Relaxed surfaces of SnScTe (P4/nmm)

Miller indices refer to the conventional cell with roughly a = 4.1 Å, c = 9.0 Å. A slab's termination, or an adsorbate's site, needn't be the most stable one. Unless it was free, the lattice is the bulk crystal's, which may come from another functional.

A (001) slab (4 Sc, 4 Sn and 4 Te atoms), relaxed in r2SCAN:
12
Lattice="4.0935 0 0 0 4.0935 0 0 0 30.7704" pbc="T T F"
Te 3.07 3.07 7.336
Sc 1.023 1.023 8.348
Sn 3.07 1.023 10.857
Sn 1.023 3.07 10.857
Sc 3.07 3.07 13.384
Te 1.023 1.023 14.272
Te 3.07 3.07 16.499
Sc 1.023 1.023 17.386
Sn 3.07 1.023 19.914
Sn 1.023 3.07 19.914
Sc 3.07 3.07 22.422
Te 1.023 1.023 23.434

A (111) slab (10 Sc, 10 Sn and 10 Te atoms), relaxed in r2SCAN:
30
Lattice="5.7891 0 0 2.8946 9.5031 0 0 0 27.1438" pbc="T T F"
Te 2.895 2.391 7.602
Sn 4.299 8.476 7.781
Sn 7.279 8.476 7.781
Sc 5.789 2.06 7.868
Te 5.789 4.978 8.218
Sc 2.895 5.618 8.886
Sc 2.895 1.026 10.364
Te 5.789 1.914 10.604
Sn 4.336 7.754 10.706
Sn 7.242 7.754 10.706
Te 2.895 3.981 11.198
Sc 5.789 4.949 11.371
Sc 5.789 0.13 12.966
Te 2.895 1.003 13.276
Sn 4.342 6.858 13.572
Sn 7.236 6.858 13.572
Te 5.789 3.21 13.868
Sc 2.895 4.083 14.178
Sc 5.789 8.768 15.773
Te 5.789 0.232 15.946
Sn 4.336 5.963 16.438
Sn 7.242 5.963 16.438
Te 2.895 2.299 16.54
Sc 5.789 3.188 16.78
Sc 2.895 8.098 18.258
Te 5.789 8.738 18.926
Sc 2.895 2.153 19.276
Sn 4.299 5.24 19.363
Sn 7.279 5.24 19.363
Te 5.789 1.823 19.541

A (102) slab (10 Sc, 10 Sn and 10 Te atoms), relaxed in r2SCAN:
30
Lattice="4.0935 0 0 0 12.2049 0 0 0 28.9201" pbc="T T F"
Sn 3.07 5.601 7.025
Te 3.07 8.391 7.522
Sc 3.07 2.604 8.013
Te 1.023 0.593 8.221
Sn 1.023 4.709 8.975
Sc 1.023 7.711 9.46
Sc 3.07 0.157 10.554
Sn 3.07 3.392 10.792
Te 1.023 10.226 11.162
Te 3.07 7.117 11.487
Sn 1.023 1.855 12.163
Sc 1.023 5.121 12.417
Sc 3.07 9.539 13.413
Sn 3.07 0.592 13.745
Te 1.023 7.496 14.396
Te 3.07 4.405 14.524
Sn 1.023 11.309 15.175
Sc 1.023 2.362 15.507
Sc 3.07 6.78 16.503
Sn 3.07 10.046 16.757
Te 1.023 4.784 17.433
Te 3.07 1.675 17.758
Sn 1.023 8.509 18.128
Sc 1.023 11.744 18.366
Sc 3.07 4.19 19.46
Sn 3.07 7.192 19.945
Te 3.07 11.308 20.699
Sc 1.023 9.297 20.907
Te 1.023 3.51 21.398
Sn 1.023 6.3 21.895

A (110) slab (20 Sc, 20 Sn and 20 Te atoms), relaxed in r2SCAN:
60
Lattice="5.7891 0 0 0 18.1032 0 0 0 29.3728" pbc="T T F"
Sn 1.447 0 7.348
Sn 4.342 0 7.348
Te 0 3.391 8.814
Te 2.895 5.681 8.754
Te 0 12.422 8.754
Te 2.895 14.712 8.814
Sc 2.895 2.625 9.169
Sc 0 15.478 9.169
Sc 0 6.325 9.251
Sc 2.895 11.778 9.251
Sn 1.447 9.052 10.136
Sn 4.342 9.052 10.136
Sn 1.447 0 10.299
Sn 4.342 0 10.299
Sc 2.895 6.55 11.72
Sc 0 11.553 11.72
Sc 0 2.497 11.761
Sc 2.895 15.606 11.761
Te 2.895 3.437 11.884
Te 0 5.608 11.916
Te 2.895 12.495 11.916
Te 0 14.666 11.884
Sn 1.447 9.052 13.116
Sn 4.342 9.052 13.116
Sn 1.447 0 13.285
Sn 4.342 0 13.285
Sc 2.895 2.497 14.678
Te 0 3.365 14.697
Te 2.895 5.687 14.676
Sc 0 6.555 14.695
Sc 2.895 11.548 14.695
Te 0 12.416 14.676
Te 2.895 14.738 14.697
Sc 0 15.607 14.678
Sn 1.447 9.052 16.087
Sn 4.342 9.052 16.087
Sn 1.447 0 16.257
Sn 4.342 0 16.257
Te 2.895 3.443 17.457
Te 0 5.614 17.489
Te 2.895 12.489 17.489
Te 0 14.66 17.457
Sc 2.895 6.555 17.612
Sc 0 11.549 17.612
Sc 0 2.501 17.653
Sc 2.895 15.602 17.653
Sn 1.447 9.052 19.074
Sn 4.342 9.052 19.074
Sn 1.447 0 19.237
Sn 4.342 0 19.237
Sc 2.895 2.727 20.122
Sc 0 15.376 20.122
Sc 0 6.427 20.204
Sc 2.895 11.676 20.204
Te 0 3.37 20.618
Te 2.895 5.66 20.559
Te 0 12.443 20.559
Te 2.895 14.733 20.618
Sn 1.447 9.052 22.025
Sn 4.342 9.052 22.025
